Relaxed structures: Ba3Lu2O6

In Ba3Lu2O6, every O atom was replaced by S or Se. Each began in the structure of Ba3Lu2O6, and the atoms and the lattice relaxed within its symmetry.

Ba3Lu2O6 (I4/mmm), relaxed in r2SCAN (VASP):
{"group": "I4/mmm", "cell": {"a": 4.307, "c": 21.434}, "sites": [["Ba", "2a", 0, 0, 0], ["Ba", "4e", 0, 0, 0.1825], ["Lu", "4e", 0, 0, 0.3984], ["O", "4e", 0, 0, 0.3017], ["O", "8g", 0, 0.5, 0.0836]]}

Ba3Lu2O6 (I4/mmm), relaxed in PBEsol (VASP):
{"group": "I4/mmm", "cell": {"a": 4.276, "c": 21.193}, "sites": [["Ba", "2a", 0, 0, 0], ["Ba", "4e", 0, 0, 0.1822], ["Lu", "4e", 0, 0, 0.3985], ["O", "4e", 0, 0, 0.3013], ["O", "8g", 0, 0.5, 0.0832]]}

Ba3Lu2O6 (I4/mmm), relaxed in MS0 (VASP):
{"group": "I4/mmm", "cell": {"a": 4.307, "c": 21.404}, "sites": [["Ba", "2a", 0, 0, 0], ["Ba", "4e", 0, 0, 0.1827], ["Lu", "4e", 0, 0, 0.3983], ["O", "4e", 0, 0, 0.3022], ["O", "8g", 0, 0.5, 0.0839]]}

Ba3Lu2S6 (I4/mmm), relaxed in r2SCAN (VASP):
{"group": "I4/mmm", "cell": {"a": 5.081, "c": 25.06}, "sites": [["Ba", "2a", 0, 0, 0], ["Ba", "4e", 0, 0, 0.176], ["Lu", "4e", 0, 0, 0.3977], ["S", "4e", 0, 0, 0.2988], ["S", "8g", 0, 0.5, 0.0812]]}

Ba3Lu2S6 (I4/mmm), relaxed in PBEsol (VASP):
{"group": "I4/mmm", "cell": {"a": 5.022, "c": 24.637}, "sites": [["Ba", "2a", 0, 0, 0], ["Ba", "4e", 0, 0, 0.1753], ["Lu", "4e", 0, 0, 0.3981], ["S", "4e", 0, 0, 0.2984], ["S", "8g", 0, 0.5, 0.0806]]}

Ba3Lu2S6 (I4/mmm), relaxed in LAK (VASP):
{"group": "I4/mmm", "cell": {"a": 5.12, "c": 25.301}, "sites": [["Ba", "2a", 0, 0, 0], ["Ba", "4e", 0, 0, 0.1767], ["Lu", "4e", 0, 0, 0.3979], ["S", "4e", 0, 0, 0.2991], ["S", "8g", 0, 0.5, 0.0814]]}

Ba3Lu2Se6 (I4/mmm), relaxed in MS0 (VASP):
{"group": "I4/mmm", "cell": {"a": 5.286, "c": 26.098}, "sites": [["Ba", "2a", 0, 0, 0], ["Ba", "4e", 0, 0, 0.1746], ["Lu", "4e", 0, 0, 0.3964], ["Se", "4e", 0, 0, 0.2976], ["Se", "8g", 0, 0.5, 0.081]]}
